Relaxed surfaces of Zn2SnTe4 (Pmn21)

Miller indices refer to the conventional cell with roughly a = 8.5 Å, b = 7.4 Å, c = 7.0 Å. A slab's termination, or an adsorbate's site, needn't be the most stable one. Unless it was free, the lattice is the bulk crystal's, which may come from another functional.

A (110) slab (4 Sn, 16 Te and 8 Zn atoms), relaxed in r2SCAN+rVV10:
28
Lattice="7.0497 0 0 0 11.269 0 0 0 24.5558" pbc="T T F"
Te 1.1 2.451 7.179
Te 4.464 11.126 7.293
Zn 6.818 0.448 8.069
Te 0.903 6.627 8.436
Te 4.258 3.841 8.764
Sn 7.046 4.058 9.077
Zn 3.343 6.201 9.199
Sn 3.563 10.433 9.75
Te 0.814 10.504 10.115
Zn 0.047 8.015 10.504
Te 4.448 7.95 10.695
Zn 3.53 3.159 11.252
Te 0.895 3.117 11.541
Te 4.63 0.813 11.744
Te 1.105 7.23 12.812
Te 4.42 4.926 13.015
Zn 0.005 4.885 13.303
Te 0.923 0.094 13.861
Zn 3.571 0.029 14.051
Te 4.339 8.809 14.44
Sn 0.038 8.879 14.806
Zn 6.868 1.843 15.356
Sn 3.522 3.985 15.479
Te 0.733 4.203 15.792
Te 4.428 1.417 16.12
Zn 3.293 7.595 16.487
Te 0.939 8.187 17.263
Te 4.625 5.593 17.377

A (101) slab (4 Sn, 16 Te and 8 Zn atoms), relaxed in r2SCAN+rVV10 with the first 12 atoms held:
28
Lattice="7.3688 0 0 0 11.063 0 0 0 24.0359" pbc="T T F"
Te 1.264 1.563 10.115
Te 6.104 7.095 10.115
Zn 2.445 3.883 10.642
Zn 4.924 9.415 10.642
Te 4.921 3.502 11.463
Te 2.448 9.033 11.463
Te 1.08 5.062 12.573
Te 6.289 10.594 12.573
Zn 4.924 1.648 13.368
Zn 2.445 7.18 13.368
Te 2.448 0.914 13.897
Te 4.921 6.446 13.897
Te 6.007 3.808 7.003
Te 1.362 9.339 7.003
Zn 2.455 0.105 8.387
Te 2.348 5.341 8.417
Zn 4.914 5.637 8.387
Te 5.021 10.873 8.417
Sn 6.07 2.254 9.23
Sn 1.299 7.786 9.23
Sn 1.306 3.332 14.78
Sn 6.063 8.864 14.78
Te 6.134 2.526 15.611
Te 1.235 8.057 15.611
Zn 4.614 4.628 15.714
Zn 2.755 10.159 15.714
Te 2.472 4.289 17.04
Te 4.897 9.821 17.04

A (211) slab (8 Sn, 32 Te and 16 Zn atoms), relaxed in r2SCAN+rVV10 with the first 20 atoms held:
56
Lattice="10.198 0 0 -0.4512 13.2848 0 0 0 27.6964" pbc="T T F"
Zn 8.432 2.669 11.815
Sn 5.821 5.968 11.823
Zn 3.107 9.302 11.804
Zn 4.203 2.021 12.338
Zn 9.077 8.672 12.349
Sn 6.39 12.027 12.312
Te 2.708 3.709 13.714
Te 0.063 6.728 13.678
Te 5.387 0.37 14.018
Te 7.483 10.067 13.952
Te 0.713 12.728 14.216
Te 3.584 9.543 14.391
Te 8.543 2.812 14.465
Te 6.037 6.37 14.556
Sn 0.947 2.062 15.093
Zn 8.432 5.395 15.073
Zn 3.107 12.047 15.084
Zn 4.203 4.766 15.619
Sn 1.516 8.121 15.581
Zn 9.077 11.399 15.607
Te 0.384 0.687 7.231
Te 1.899 12.028 7.324
Te 3.336 4.14 7.518
Te 0.785 7.469 7.664
Te 7.946 10.572 7.804
Te 6.105 1.055 8.048
Sn 0.251 10.072 8.634
Zn 7.733 12.995 8.694
Zn 2.673 6.153 8.923
Sn 1.703 2.534 8.969
Zn 3.929 12.907 9.25
Zn 9.451 6.315 9.439
Te 7.509 7.717 10.38
Te 4.858 10.68 10.382
Te 0.057 4.143 10.557
Te 2.563 0.69 10.833
Te 6.033 3.342 10.787
Te 8.961 0.134 11.203
Te 3.192 6.73 11.354
Te 0.708 10.288 11.355
Te 5.426 2.828 16.873
Te 7.467 12.935 16.948
Te 2.578 6.159 17.242
Te -0.021 9.677 17.29
Te 5.864 9.128 17.492
Zn 8.156 8.056 17.597
Zn 3.495 1.322 17.746
Te 8.819 5.581 17.716
Te 1.16 2.508 17.837
Te 3.217 12.089 17.778
Zn 9.146 1.243 18.488
Zn 4.604 7.175 18.552
Sn 6.725 4.138 18.993
Sn 5.866 11.653 19.005
Te 7.916 2.213 20.512
Te 5.168 5.708 20.555

A (100) slab (8 Sn, 32 Te and 16 Zn atoms), relaxed in r2SCAN+rVV10:
56
Lattice="7.3688 0 0 0 14.0995 0 0 0 31.3318" pbc="T T F"
Sn 5.395 9.826 6.778
Te 0.918 9.536 7.206
Te 6.714 7.237 7.253
Te 5.14 2.509 8.719
Te 2.319 13.183 8.99
Te 2.775 6.097 9.145
Zn 2.208 10.505 9.427
Zn 5.14 7.354 9.494
Te 4.737 9.924 9.577
Zn 4.632 0.255 9.667
Zn 3.162 3.553 9.803
Te 1.135 2.814 11.265
Sn 1.222 0.027 11.357
Te 6.228 5.926 11.411
Sn 1.415 7.026 11.412
Te 6.059 12.975 11.379
Te 0.912 9.753 11.55
Te 4.923 2.6 13.23
Te 4.873 9.671 13.369
Zn 2.432 3.481 13.49
Zn 5.017 7.012 13.521
Zn 4.893 14.055 13.531
Zn 2.39 10.53 13.592
Te 2.407 13.196 13.696
Te 2.54 6.126 13.769
Te 1.236 2.416 15.6
Sn 6.04 3.497 15.607
Te 6.31 13.314 15.634
Te 6.31 6.264 15.698
Te 1.236 9.465 15.732
Sn 6.04 10.547 15.725
Te 2.407 6.146 17.636
Te 2.54 13.176 17.562
Zn 2.39 3.48 17.74
Zn 4.893 7.005 17.801
Zn 2.432 10.531 17.842
Zn 5.017 14.061 17.811
Te 4.873 2.621 17.963
Te 4.923 9.65 18.102
Te 0.912 2.703 19.781
Te 6.228 12.975 19.921
Sn 1.415 14.075 19.92
Te 6.059 5.925 19.953
Sn 1.222 7.077 19.974
Te 1.135 9.863 20.067
Zn 3.162 10.603 21.529
Zn 4.632 7.305 21.664
Zn 5.14 0.304 21.837
Te 4.737 2.874 21.755
Zn 2.208 3.455 21.905
Te 2.775 13.147 22.187
Te 2.319 6.133 22.341
Te 5.14 9.559 22.613
Te 6.714 0.187 24.079
Te 0.918 2.487 24.126
Sn 5.395 2.776 24.553
